Relaxed structures from a DFT study of the intrinsic stacking fault on (111) in a random zinc-blende In0.25Ga0.75P alloy

They can include metastable forms and reference structures, such as a clean host or a free molecule. Learned potentials proposed many of the starting structures, and made any amorphous part.

The alloy (54 Ga, 18 In and 72 P atoms), relaxed in r2SCAN:
144
Lattice="11.8058 -6.8161 0 0 13.6322 0 -1.9676 1.136 19.3066" pbc="T T T"
In 7.89 -4.484 0.398
Ga 5.893 -1.161 0.375
Ga 9.885 -1.145 0.396
Ga 7.887 2.162 0.42
Ga 0.073 2.314 0.403
Ga 3.886 2.257 0.423
Ga 1.95 5.681 0.407
In 5.866 5.69 0.415
In 9.902 5.682 0.443
Ga 0.014 9.041 0.434
Ga 3.878 9.133 0.421
Ga 1.95 12.488 0.421
P 5.895 -1.293 2.743
P 9.985 -1.227 2.783
P 0.009 2.276 2.811
P 7.965 2.3 2.77
P 3.808 2.364 2.77
P 2.015 5.694 2.806
P -0.003 9.042 2.829
P 3.929 9.092 2.822
P 1.789 12.401 2.802
P 7.924 -4.539 2.934
P 5.928 5.867 2.941
P 9.83 5.715 2.974
In 7.907 -0.067 3.647
In 3.866 -0.02 3.58
Ga 9.866 3.418 3.601
Ga 1.915 3.46 3.637
Ga 0.063 6.78 3.587
Ga 5.922 10.147 3.63
Ga 1.941 10.162 3.591
Ga 9.887 -3.424 3.656
Ga -0.022 0.046 3.653
In 5.903 3.454 3.676
Ga 3.923 6.862 3.664
Ga 7.905 6.869 3.726
P 9.858 -3.375 6.045
P 0.011 0.174 6.021
P 9.692 3.436 5.951
P 1.98 3.471 6.028
P 0.096 6.722 5.957
P 1.956 10.086 5.951
P 6.011 10.126 6.001
P 3.877 0.145 6.096
P 3.971 6.804 6.056
P 7.904 6.837 6.081
P 7.717 -0.09 6.166
P 5.893 3.412 6.207
In 3.966 -2.272 6.811
Ga 0.013 4.524 6.839
Ga 7.844 4.594 6.849
Ga 1.987 7.873 6.799
Ga 5.94 7.911 6.843
In -0.037 11.394 6.803
Ga 9.838 -5.618 6.853
Ga 7.874 -2.333 6.87
Ga 5.836 1.145 6.923
In 9.849 1.084 6.857
Ga 1.944 1.26 6.851
Ga 3.933 4.56 6.873
P 9.861 -5.645 9.237
P 1.925 1.3 9.224
P -0.022 4.532 9.23
P 7.896 4.644 9.213
P 1.895 7.873 9.173
P 6.023 7.889 9.223
P 7.873 -2.3 9.255
P 4.025 -2.21 9.312
P 5.773 1.083 9.271
P 3.948 4.564 9.256
P -0.11 11.307 9.326
P 9.939 1.04 9.376
Ga 1.943 5.635 9.986
Ga 5.933 5.666 10.036
Ga 9.814 5.746 10.047
Ga 7.902 -4.548 10.058
Ga 9.831 -1.209 10.064
In 1.939 -1.069 10.121
Ga 5.95 -1.137 10.094
Ga -0.033 2.312 10.052
Ga 3.894 2.31 10.065
In 7.852 2.265 10.063
In 3.951 9.048 10.074
Ga 0.039 9.054 10.054
P 1.971 5.547 12.339
P 9.707 -1.224 12.435
P -0.041 2.273 12.442
P 6.028 5.596 12.425
P 9.835 5.824 12.413
P 0.167 9.144 12.395
P 7.84 9.101 12.448
P 5.897 -1.126 12.476
P 3.904 2.255 12.455
P 1.961 -1.067 12.649
P 7.789 2.183 12.572
P 3.957 9.224 12.587
Ga 1.924 3.36 13.198
Ga 5.869 3.351 13.25
Ga 7.881 6.862 13.235
Ga 5.938 -3.352 13.294
Ga 9.805 -3.441 13.26
Ga 7.832 -0.052 13.308
Ga -0.033 0.043 13.286
Ga 3.969 0.017 13.287
In 9.876 3.436 13.255
In -0.022 6.779 13.266
In 3.958 6.797 13.277
Ga 1.998 10.3 13.34
P 9.831 -3.392 15.648
P 5.886 3.261 15.604
P 1.821 3.461 15.561
P 7.854 6.937 15.612
P 5.937 -3.348 15.678
P 4.044 -0.054 15.655
P 7.926 -0.023 15.692
P 1.964 10.257 15.709
P -0.152 13.558 15.652
P 9.98 3.313 15.769
P 0.012 6.817 15.796
P 3.916 6.949 15.791
Ga 5.915 8.036 16.414
Ga 9.817 -5.631 16.459
Ga 7.91 -2.261 16.471
In 1.932 1.106 16.487
Ga 5.959 1.059 16.494
Ga 9.863 1.092 16.547
In 3.9 4.526 16.511
In 7.892 4.536 16.468
Ga -0.05 4.557 16.487
Ga 1.93 8.023 16.53
Ga 0.018 11.35 16.541
Ga 3.945 11.349 16.452
P 8.02 -2.211 18.849
P -1.843 1.227 18.847
P 5.928 7.958 18.76
P 3.811 11.407 18.835
P 5.92 1.059 18.904
P 9.845 1.126 18.933
P 0.035 4.568 18.884
P 1.834 8.046 18.898
P -0.042 11.382 18.934
P 1.954 1.126 19.036
P 3.934 4.382 19.027
P 7.872 4.402 18.991

The alloy (54 Ga, 18 In and 72 P atoms), relaxed in r2SCAN:
144
Lattice="11.8058 -6.8161 0 0 13.6322 0 0 -2.272 19.3075" pbc="T T T"
Ga 7.846 -4.551 0.357
Ga 5.893 -1.153 0.361
Ga 9.846 -1.223 0.35
Ga 2.028 -1.08 0.43
Ga 0.049 2.27 0.387
Ga 1.966 5.628 0.411
Ga 5.844 5.735 0.439
In 9.854 5.771 0.435
In 0.075 9.064 0.427
Ga 3.942 9.097 0.407
In 7.819 2.23 0.464
Ga 3.895 2.287 0.477
P 7.855 -4.687 2.727
P 9.93 -1.087 2.713
P 5.803 -1.045 2.724
P 1.967 -1.13 2.83
P 0.145 2.186 2.778
P 1.955 5.638 2.812
P 5.898 5.693 2.838
P 3.776 9.006 2.791
P 3.966 2.295 2.855
P 7.888 2.439 2.979
P 9.89 5.696 2.962
P 0.002 9.115 2.964
In 9.871 -3.452 3.616
In 5.842 -3.412 3.583
Ga 3.897 0.042 3.624
Ga 2.012 3.384 3.605
Ga 0.021 6.826 3.591
Ga 3.903 6.763 3.581
Ga 7.886 6.756 3.638
Ga 1.952 10.265 3.648
Ga 0.047 -0.005 3.673
In 7.878 0.026 3.691
Ga 5.887 3.459 3.68
Ga 9.878 3.455 3.718
P 11.652 0.022 5.943
P 3.915 6.681 5.944
P 3.955 0.056 6.02
P 2.054 3.322 5.97
P 7.977 6.726 6.006
P 1.979 10.394 6.019
P 9.683 -3.492 6.144
P 5.846 -3.257 6.097
P 0.021 0.037 6.056
P 5.938 3.4 6.068
P 9.875 3.427 6.077
P 7.862 -0.004 6.216
Ga 1.987 1.118 6.834
Ga 9.812 1.185 6.85
Ga 3.951 4.471 6.8
Ga 7.913 4.506 6.841
In 1.92 7.983 6.803
In 5.926 7.956 6.805
Ga 9.841 -5.731 6.868
Ga 7.807 -2.267 6.931
Ga 3.909 -2.149 6.854
Ga 5.902 1.15 6.872
In 0 4.494 6.869
Ga 0 11.421 6.852
P 3.889 -2.11 9.226
P 1.948 1.127 9.224
P 9.862 1.233 9.215
P 3.86 4.471 9.173
P 7.993 4.484 9.221
P 0.021 11.397 9.237
P 9.841 -5.701 9.253
P 7.743 -2.327 9.278
P 5.916 1.155 9.254
P 1.849 7.899 9.327
P 5.99 8.02 9.305
P 0.096 4.452 9.388
Ga 1.932 -1.093 10.049
Ga 3.913 2.229 9.979
Ga 7.901 2.259 10.033
Ga 11.802 -4.617 10.065
Ga 7.916 -4.549 10.096
Ga 5.86 -1.102 10.064
In 9.816 -1.141 10.083
Ga 11.775 2.339 10.053
Ga 2.006 5.648 10.062
In 5.92 5.645 10.062
Ga 9.871 5.682 10.054
In 3.902 9.151 10.121
P 3.947 2.136 12.328
P 11.684 -4.635 12.438
P 1.924 -1.134 12.438
P 8 2.181 12.423
P 11.794 2.412 12.421
P 2.142 5.73 12.405
P 9.811 5.697 12.445
P 7.864 -4.547 12.478
P 5.869 -1.167 12.453
P 9.756 -1.232 12.594
P 5.931 5.814 12.574
P 3.925 9.141 12.648
Ga 3.893 -0.05 13.184
Ga 9.839 3.466 13.238
Ga 11.772 -6.849 13.272
Ga 9.801 -3.478 13.309
Ga 5.932 -3.41 13.284
Ga 7.826 -0.063 13.254
In 1.961 3.362 13.271
In 5.933 3.391 13.259
In 0.045 6.838 13.266
Ga 7.906 6.861 13.301
Ga 1.933 10.268 13.27
Ga 3.979 6.878 13.353
P 3.789 0.059 15.543
P 7.833 -0.148 15.61
P 9.805 3.554 15.618
P 1.82 10.157 15.628
P 11.794 -6.801 15.666
P 6.006 -3.484 15.651
P 9.893 -3.46 15.692
P 3.957 6.83 15.728
P 7.9 6.858 15.689
P 2.004 3.395 15.801
P 5.89 3.548 15.769
P 0.16 6.714 15.783
In 9.859 1.14 16.401
Ga 9.857 -5.7 16.508
Ga 7.923 -2.366 16.461
In 3.904 -2.291 16.456
Ga 1.924 1.136 16.5
In 5.848 1.143 16.506
Ga 0.034 4.47 16.517
Ga 7.856 4.625 16.473
Ga 11.789 4.585 16.455
Ga 5.932 7.929 16.496
Ga 2.021 7.958 16.51
Ga 3.921 4.592 16.567
P 7.881 -2.418 18.849
P 0.138 -2.204 18.839
P 9.853 -5.755 18.908
P 1.98 1.119 18.904
P 9.833 1.148 18.902
P 0.005 4.393 18.884
P 7.747 4.601 18.852
P 5.897 7.948 18.906
P 2.106 8.06 18.883
P 3.969 -2.222 18.994
P 5.761 1.21 19.021
P 3.884 4.57 18.952

The alloy (54 Ga, 18 In and 72 P atoms), relaxed in r2SCAN:
144
Lattice="11.8058 -6.8161 0 0 13.6322 0 1.9676 1.136 19.3085" pbc="T T T"
In 11.822 -4.493 0.397
Ga 5.921 -1.15 0.409
Ga 9.807 -1.156 0.364
Ga 7.845 2.238 0.421
Ga 11.835 2.188 0.374
Ga 2.016 5.667 0.393
Ga 5.898 5.716 0.431
In 9.793 5.697 0.43
Ga 3.947 9.062 0.418
Ga 7.811 9.125 0.404
In 2.01 12.48 0.43
Ga 3.99 2.324 0.478
P 9.823 -1.288 2.733
P 11.916 2.315 2.734
P 5.748 -1.234 2.794
P 7.763 2.347 2.77
P 2.121 5.587 2.781
P 5.958 5.712 2.824
P 3.929 9.056 2.816
P 7.863 9.09 2.811
P 11.86 -4.54 2.935
P 3.936 2.281 2.862
P 9.86 5.868 2.951
P 1.954 12.526 2.965
Ga 9.855 -3.482 3.619
In 11.844 -0.055 3.619
Ga 3.918 0.032 3.645
In 7.809 -0.024 3.604
Ga 5.866 3.463 3.634
Ga 3.996 6.792 3.586
Ga 1.996 10.238 3.603
Ga 5.88 10.163 3.584
Ga 2.008 3.398 3.677
In 9.853 3.449 3.669
Ga 7.861 6.871 3.678
Ga 11.841 6.868 3.728
P 5.891 10.085 5.946
P 9.948 -3.504 5.993
P 3.948 0.165 6.018
P 5.921 3.471 6.027
P 4.029 6.726 5.956
P 1.823 10.25 5.951
P 11.653 -0.086 6.146
P 7.814 0.145 6.111
P 1.983 3.442 6.058
P 7.91 6.808 6.065
P 11.843 6.836 6.082
P 9.834 3.411 6.202
In 7.901 -2.276 6.81
Ga 3.951 4.526 6.836
Ga 5.92 7.875 6.797
Ga 9.881 7.914 6.843
In 3.898 11.39 6.81
Ga 11.805 -2.326 6.869
Ga 9.777 1.146 6.921
Ga 1.97 1.195 6.854
Ga 5.875 1.26 6.853
Ga 7.872 4.558 6.87
Ga 11.782 4.593 6.85
In 1.974 7.899 6.86
P 1.988 1.169 9.24
P 5.854 1.298 9.226
P 3.91 4.532 9.228
P 11.83 4.642 9.214
P 5.824 7.874 9.169
P 9.959 7.89 9.221
P 11.806 -2.297 9.255
P 7.959 -2.21 9.309
P 9.709 1.081 9.269
P 7.88 4.561 9.252
P 3.82 11.306 9.332
P 2.064 7.858 9.38
Ga 5.877 5.637 9.979
Ga 9.866 5.664 10.027
Ga 11.838 -4.546 10.059
In 5.873 -1.073 10.122
Ga 9.884 -1.138 10.094
Ga 3.897 2.313 10.056
Ga 7.829 2.305 10.06
In 11.783 2.265 10.07
Ga 1.959 5.609 10.067
In 7.883 9.046 10.059
Ga 3.972 9.054 10.061
Ga 1.939 12.562 10.058
P 5.91 5.552 12.33
P 7.843 2.246 12.45
P 3.892 2.274 12.448
P 1.841 5.598 12.442
P 9.962 5.588 12.413
P 4.105 9.148 12.404
P 1.958 12.642 12.427
P 11.779 -4.531 12.451
P 9.837 -1.133 12.476
P 5.901 -1.077 12.65
P 11.719 2.18 12.579
P 7.893 9.218 12.568
Ga 5.867 3.363 13.175
Ga 11.794 6.861 13.237
Ga 9.867 -3.364 13.285
Ga 11.766 -0.055 13.317
Ga 3.909 0.039 13.285
Ga 7.91 0.004 13.286
Ga 9.798 3.349 13.254
Ga 1.932 3.384 13.273
In 3.922 6.783 13.273
In 7.901 6.797 13.263
In 1.999 10.248 13.261
Ga 5.947 10.29 13.348
P 5.77 3.473 15.53
P 3.793 -0.081 15.648
P 9.806 3.268 15.611
P 11.745 6.935 15.617
P 9.851 -3.366 15.666
P 7.986 -0.071 15.655
P 11.849 -0.026 15.703
P 1.948 3.436 15.665
P 5.923 10.239 15.721
P 3.96 6.825 15.806
P 7.859 6.951 15.774
P 2.096 10.119 15.775
In 5.887 1.124 16.446
Ga 1.921 1.167 16.394
Ga 7.894 -2.289 16.492
Ga 11.792 -2.271 16.471
Ga 9.88 1.069 16.501
In 7.826 4.547 16.522
In 11.815 4.536 16.478
Ga 3.91 4.559 16.469
Ga 9.819 8.047 16.477
Ga 3.967 11.323 16.506
Ga 1.99 7.891 16.555
Ga 5.896 8.003 16.561
P 1.971 1.135 18.745
P 11.681 -2.228 18.847
P 7.832 -2.255 18.901
P 9.833 1.128 18.912
P 4.083 4.592 18.853
P 1.974 7.874 18.944
P 5.914 7.961 18.946
P 9.719 8.046 18.861
P 3.956 11.228 18.878
P 6.038 1.236 18.975
P 11.801 4.406 19.006
P 7.899 4.579 19.043

The alloy (54 Ga, 18 In and 72 P atoms), relaxed in r2SCAN:
144
Lattice="11.8058 -6.8161 0 0 13.6322 0 0 -2.272 19.3085" pbc="T T T"
Ga 7.868 -2.221 0.289
In 9.851 -5.628 0.373
Ga 3.96 -2.27 0.39
Ga 5.866 1.097 0.444
Ga 9.847 1.091 0.393
Ga 1.989 1.158 0.411
Ga 3.874 4.53 0.416
In 7.798 4.533 0.447
Ga 0.04 4.587 0.384
Ga 2 7.942 0.415
Ga 5.875 7.961 0.386
In 0.067 11.349 0.416
P 7.879 -2.265 2.642
P 3.796 -2.185 2.762
P 1.908 1.145 2.81
P 5.782 1.19 2.819
P 9.951 1.208 2.766
P 3.935 4.52 2.804
P 0.128 4.604 2.775
P 5.924 7.792 2.783
P 2.014 7.991 2.821
P 9.848 -5.85 2.891
P 7.867 4.476 2.972
P 0.002 11.373 2.951
In 5.847 -3.417 3.569
In 9.869 -3.436 3.636
Ga 3.863 0.044 3.62
Ga 2.008 3.391 3.586
Ga 3.928 6.759 3.57
Ga 0.046 6.856 3.557
Ga 1.956 10.251 3.641
Ga 0.021 -0.019 3.699
In 7.88 0.04 3.656
Ga 5.868 3.404 3.666
Ga 9.872 3.407 3.668
Ga 7.886 6.724 3.669
P 11.665 0.042 5.924
P 3.932 6.669 5.946
P 3.938 0.051 6.027
P 2.062 3.312 5.963
P 9.873 3.404 6.047
P 7.988 6.715 6.038
P 1.982 10.376 6.022
P 5.85 -3.256 6.091
P 0.01 0.029 6.084
P 5.938 3.373 6.065
P 9.685 -3.481 6.166
P 7.862 0.006 6.196
Ga 1.979 1.113 6.849
Ga 9.816 1.179 6.847
Ga 3.958 4.458 6.8
Ga 7.915 4.485 6.836
Ga 11.801 4.586 6.846
In 1.937 7.97 6.816
In 5.933 7.957 6.813
Ga 9.841 -5.724 6.892
Ga 7.806 -2.256 6.926
Ga 3.908 -2.159 6.853
Ga 5.893 1.135 6.878
In 0.014 4.509 6.853
P 3.888 -2.116 9.225
P 1.945 1.124 9.237
P 9.864 1.23 9.209
P 3.866 4.464 9.174
P 7.998 4.473 9.215
P 0.017 11.387 9.233
P 9.842 -5.698 9.271
P 7.738 -2.322 9.274
P 5.913 1.147 9.261
P 1.856 7.892 9.338
P 5.994 8.018 9.314
P 0.103 4.454 9.375
Ga 1.928 -1.1 10.047
Ga 3.912 2.226 9.988
Ga 7.902 2.254 10.03
Ga 11.803 -4.608 10.074
Ga 7.916 -4.541 10.103
Ga 5.855 -1.106 10.069
In 9.82 -1.145 10.066
Ga 11.777 2.334 10.053
Ga 2.012 5.641 10.066
In 5.928 5.639 10.06
Ga 9.871 5.677 10.056
In 3.907 9.15 10.13
P 3.941 2.142 12.34
P 11.682 -4.618 12.448
P 1.92 -1.137 12.437
P 7.999 2.19 12.417
P 11.797 2.417 12.419
P 2.146 5.732 12.409
P 9.811 5.7 12.448
P 7.869 -4.53 12.486
P 5.866 -1.16 12.457
P 9.757 -1.217 12.574
P 5.94 5.815 12.573
P 3.935 9.146 12.657
Ga 7.828 -0.052 13.237
Ga 3.885 -0.049 13.184
Ga 9.84 3.464 13.239
Ga 11.772 -6.839 13.265
Ga 5.939 -3.399 13.3
Ga 9.802 -3.449 13.318
In 1.957 3.371 13.295
In 5.931 3.392 13.266
In 0.045 6.843 13.257
Ga 3.989 6.877 13.349
Ga 7.91 6.873 13.301
Ga 1.939 10.262 13.278
P 3.774 0.052 15.542
P 7.84 -0.128 15.586
P 9.805 3.545 15.622
P 1.827 10.142 15.637
P 11.789 -6.79 15.656
P 6.019 -3.472 15.671
P 9.888 -3.409 15.703
P 3.968 6.822 15.722
P 7.907 6.875 15.689
P 1.988 3.406 15.831
P 5.889 3.538 15.779
P 0.15 6.725 15.772
In 9.856 1.138 16.426
Ga 7.861 4.637 16.447
Ga 11.791 4.589 16.422
Ga 9.864 -5.649 16.476
In 3.908 -2.297 16.458
Ga 7.915 -2.314 16.489
Ga 1.915 1.139 16.5
In 5.846 1.123 16.485
Ga 2.024 7.925 16.502
Ga 5.932 7.934 16.496
Ga 0.029 4.508 16.554
Ga 3.923 4.588 16.569
P 9.867 -5.513 18.843
P 0.114 -2.209 18.78
P 7.773 4.609 18.803
P 7.85 -2.232 18.884
P 9.826 1.03 18.93
P 1.95 1.128 18.893
P 3.93 4.525 18.944
P 0.029 4.56 18.929
P 2.119 7.879 18.864
P 5.915 7.963 18.893
P 3.928 -2.285 18.992
P 5.739 1.037 18.988

The alloy (54 Ga, 18 In and 72 P atoms), relaxed in r2SCAN:
144
Lattice="11.8058 -6.8161 0 0 13.6322 0 1.9676 1.136 19.3079" pbc="T T T"
Ga 9.834 1.066 0.339
In 9.845 -5.623 0.404
Ga 7.871 -2.263 0.372
Ga 11.826 -2.273 0.366
Ga 5.857 1.1 0.428
Ga 1.994 1.162 0.413
Ga 3.858 4.533 0.422
In 7.774 4.55 0.431
Ga 2.016 7.934 0.395
Ga 5.878 7.978 0.381
Ga 3.996 11.344 0.437
In 0.08 11.354 0.372
P 11.809 -2.438 2.747
P 9.838 1.135 2.682
P 7.892 -2.434 2.77
P 1.955 1.147 2.814
P 5.77 1.227 2.792
P 3.866 4.559 2.815
P 5.923 7.93 2.781
P 2.094 8.02 2.785
P 3.992 11.386 2.836
P 11.934 4.636 2.89
P 9.843 7.872 2.937
P 7.729 4.628 2.95
Ga 9.869 -3.5 3.613
In 11.841 -0.055 3.616
Ga 3.903 0.036 3.604
In 7.81 -0.024 3.594
Ga 1.962 3.381 3.63
Ga 3.983 6.809 3.575
Ga 5.907 10.16 3.573
Ga 2.032 10.261 3.6
In 9.843 3.447 3.685
Ga 5.806 3.454 3.659
Ga 7.841 6.848 3.706
Ga 11.854 6.851 3.68
P 5.905 10.08 5.948
P 9.968 -3.501 5.996
P 3.93 0.16 5.996
P 1.967 3.434 6.034
P 4.039 6.724 5.956
P 1.838 10.259 5.957
P 7.812 0.15 6.109
P 5.896 3.458 6.054
P 7.914 6.804 6.093
P 11.847 6.832 6.054
P 11.657 -0.082 6.15
P 9.831 3.413 6.221
In 7.914 -2.273 6.806
Ga 1.963 1.192 6.847
Ga 3.93 4.522 6.836
Ga 11.789 4.595 6.847
Ga 5.925 7.875 6.814
Ga 9.893 7.915 6.841
In 3.914 11.391 6.817
Ga 11.812 -2.32 6.877
Ga 9.779 1.146 6.928
Ga 5.86 1.244 6.854
Ga 7.861 4.551 6.884
In 1.985 7.904 6.857
P 1.988 1.169 9.233
P 5.852 1.29 9.226
P 3.902 4.534 9.229
P 11.834 4.647 9.21
P 5.828 7.875 9.183
P 9.969 7.889 9.219
P 11.811 -2.292 9.26
P 7.967 -2.209 9.308
P 9.712 1.084 9.276
P 7.879 4.56 9.265
P 3.829 11.307 9.339
P 2.068 7.862 9.379
Ga 3.895 2.311 10.049
Ga 5.872 5.633 9.986
Ga 9.87 5.665 10.031
Ga 11.841 -4.544 10.057
In 5.881 -1.076 10.131
Ga 9.887 -1.135 10.099
Ga 7.824 2.302 10.064
In 11.788 2.271 10.069
Ga 1.96 5.616 10.074
In 7.894 9.048 10.06
Ga 3.975 9.055 10.07
Ga 1.942 12.563 10.054
P 5.903 5.544 12.338
P 11.778 -4.527 12.447
P 3.884 2.27 12.438
P 1.839 5.604 12.447
P 9.966 5.593 12.42
P 4.11 9.141 12.414
P 1.959 12.639 12.422
P 9.836 -1.125 12.482
P 7.834 2.245 12.454
P 11.726 2.192 12.579
P 7.905 9.22 12.57
P 5.901 -1.081 12.657
Ga 9.795 3.35 13.246
Ga 5.851 3.353 13.184
Ga 11.807 6.871 13.239
Ga 9.875 -3.353 13.292
Ga 3.906 0.039 13.279
Ga 7.905 0.007 13.294
Ga 11.767 -0.041 13.318
Ga 1.931 3.386 13.265
In 3.922 6.778 13.289
In 7.897 6.796 13.26
In 2.011 10.252 13.273
Ga 5.957 10.284 13.35
P 5.743 3.452 15.542
P 3.792 -0.079 15.64
P 9.808 3.27 15.601
P 11.776 6.957 15.622
P 9.873 -3.347 15.676
P 7.981 -0.064 15.663
P 11.857 0 15.703
P 1.948 3.442 15.653
P 5.944 10.231 15.723
P 3.964 6.815 15.824
P 7.865 6.947 15.772
P 2.122 10.136 15.792
Ga 1.951 1.193 16.423
In 11.82 4.551 16.434
Ga 9.832 8.052 16.443
Ga 7.907 -2.285 16.492
Ga 11.82 -2.24 16.469
In 5.873 1.103 16.47
Ga 9.876 1.073 16.499
Ga 3.885 4.547 16.491
In 7.811 4.533 16.478
Ga 4.005 11.337 16.507
Ga 2.005 7.908 16.557
Ga 5.9 7.993 16.562
P 11.815 -2.117 18.834
P 2.075 1.216 18.781
P 9.744 8.031 18.798
P 7.896 -2.26 18.89
P 9.801 1.134 18.897
P 11.782 4.439 18.94
P 3.918 4.531 18.881
P 2.004 7.944 18.933
P 5.912 7.928 18.935
P 4.112 11.288 18.871
P 5.891 1.102 19.007
P 7.691 4.448 18.98

The alloy (54 Ga, 18 In and 72 P atoms), relaxed in r2SCAN:
144
Lattice="11.8058 -6.8161 0 0 13.6322 0 -1.9676 1.136 19.3041" pbc="T T T"
In 9.843 -5.607 0.407
Ga 7.87 -2.263 0.351
Ga 5.887 1.08 0.376
Ga 9.855 1.071 0.423
Ga 1.964 1.179 0.383
Ga 0.005 4.57 0.392
Ga 3.837 4.552 0.408
In 7.803 4.551 0.41
Ga 1.998 7.92 0.394
Ga 5.871 7.971 0.39
In 0.072 11.349 0.437
Ga 3.99 11.304 0.419
P 7.885 -2.436 2.737
P 5.926 1.134 2.712
P 1.816 1.24 2.761
P 9.967 1.192 2.807
P -0.05 4.555 2.793
P 3.787 4.618 2.791
P 1.981 7.935 2.787
P 5.913 7.88 2.795
P 3.962 11.19 2.805
P 9.839 -5.669 2.942
P 7.991 4.644 2.917
P 0.063 11.407 2.978
Ga 9.846 -3.415 3.646
In 7.917 -0.068 3.643
In 3.866 -0.01 3.571
Ga 9.891 3.44 3.628
Ga 1.89 3.462 3.626
Ga 0.054 6.798 3.579
Ga 3.924 6.833 3.621
Ga 5.948 10.114 3.587
Ga 1.984 10.152 3.616
Ga -0.012 0.056 3.682
In 5.881 3.464 3.664
Ga 7.889 6.861 3.68
P 9.844 -3.365 6.046
P 9.699 3.439 5.981
P 1.974 3.464 6.029
P 0.107 6.722 5.959
P 3.992 6.79 6.032
P 1.979 10.068 5.981
P 6.041 10.115 5.976
P 3.871 0.149 6.094
P 0.009 0.171 6.053
P 7.898 6.836 6.054
P 7.719 -0.086 6.169
P 5.884 3.415 6.203
Ga 9.825 -5.614 6.849
In 3.995 -2.274 6.796
Ga 0.009 4.523 6.836
Ga 7.839 4.598 6.845
Ga 2.008 7.855 6.803
Ga 5.947 7.908 6.836
In -0.021 11.384 6.827
Ga 7.873 -2.326 6.883
Ga 5.834 1.148 6.918
In 9.857 1.08 6.867
Ga 1.942 1.259 6.868
Ga 3.927 4.556 6.875
P 9.853 -5.645 9.235
P 1.924 1.299 9.236
P -0.026 4.531 9.228
P 7.892 4.649 9.208
P 1.901 7.864 9.175
P 6.024 7.889 9.215
P 7.871 -2.296 9.264
P 4.035 -2.206 9.3
P 5.772 1.087 9.269
P 3.943 4.563 9.258
P -0.107 11.306 9.347
P 9.94 1.042 9.386
Ga 1.94 5.629 9.992
Ga 5.931 5.668 10.031
Ga 7.9 -4.547 10.058
Ga 9.833 -1.207 10.07
In 1.949 -1.073 10.127
Ga 5.95 -1.131 10.098
Ga -0.041 2.311 10.051
Ga 3.894 2.309 10.071
In 7.85 2.271 10.062
Ga 9.809 5.747 10.052
Ga 0.047 9.049 10.062
In 3.955 9.051 10.06
P 1.971 5.542 12.344
P 9.714 -1.218 12.442
P -0.048 2.269 12.441
P 6.03 5.594 12.419
P 9.829 5.824 12.42
P 0.18 9.138 12.406
P 7.842 9.102 12.447
P 5.901 -1.123 12.48
P 3.903 2.249 12.461
P 7.789 2.192 12.573
P 3.969 9.223 12.57
P 1.97 -1.077 12.655
Ga 1.918 3.352 13.196
Ga 7.87 6.867 13.242
Ga 5.942 -3.352 13.288
Ga 9.801 -3.436 13.265
Ga -0.029 0.037 13.279
Ga 3.973 0.01 13.301
Ga 7.835 -0.043 13.305
Ga 5.862 3.353 13.252
In 9.885 3.433 13.257
In -0.014 6.778 13.286
In 3.963 6.799 13.261
Ga 2.02 10.288 13.347
P 5.868 3.275 15.607
P 1.803 3.451 15.556
P 7.83 6.947 15.625
P -0.15 13.55 15.641
P 9.814 -3.383 15.653
P 5.938 -3.346 15.67
P 4.048 -0.058 15.674
P 7.923 -0.004 15.686
P 2 10.238 15.719
P 9.989 3.316 15.773
P 0.02 6.82 15.82
P 3.924 6.952 15.772
Ga 9.809 -5.637 16.425
In 7.89 4.538 16.439
Ga 5.892 8.056 16.442
Ga 3.971 -2.287 16.482
Ga 7.888 -2.24 16.462
In 1.93 1.097 16.482
Ga 5.959 1.075 16.494
Ga 9.863 1.095 16.549
In 3.87 4.541 16.492
Ga -0.062 4.555 16.486
Ga 0.055 11.335 16.508
Ga 1.958 8.002 16.552
P 7.885 -2.109 18.826
P -1.878 1.196 18.785
P 5.808 8.038 18.797
P 3.964 -2.271 18.875
P 5.903 1.135 18.89
P 9.861 1.134 18.926
P 7.867 4.42 18.946
P -0.039 4.549 18.873
P 1.969 7.94 18.922
P 0.152 11.279 18.873
P 1.945 1.092 19.023
P 3.754 4.457 18.998
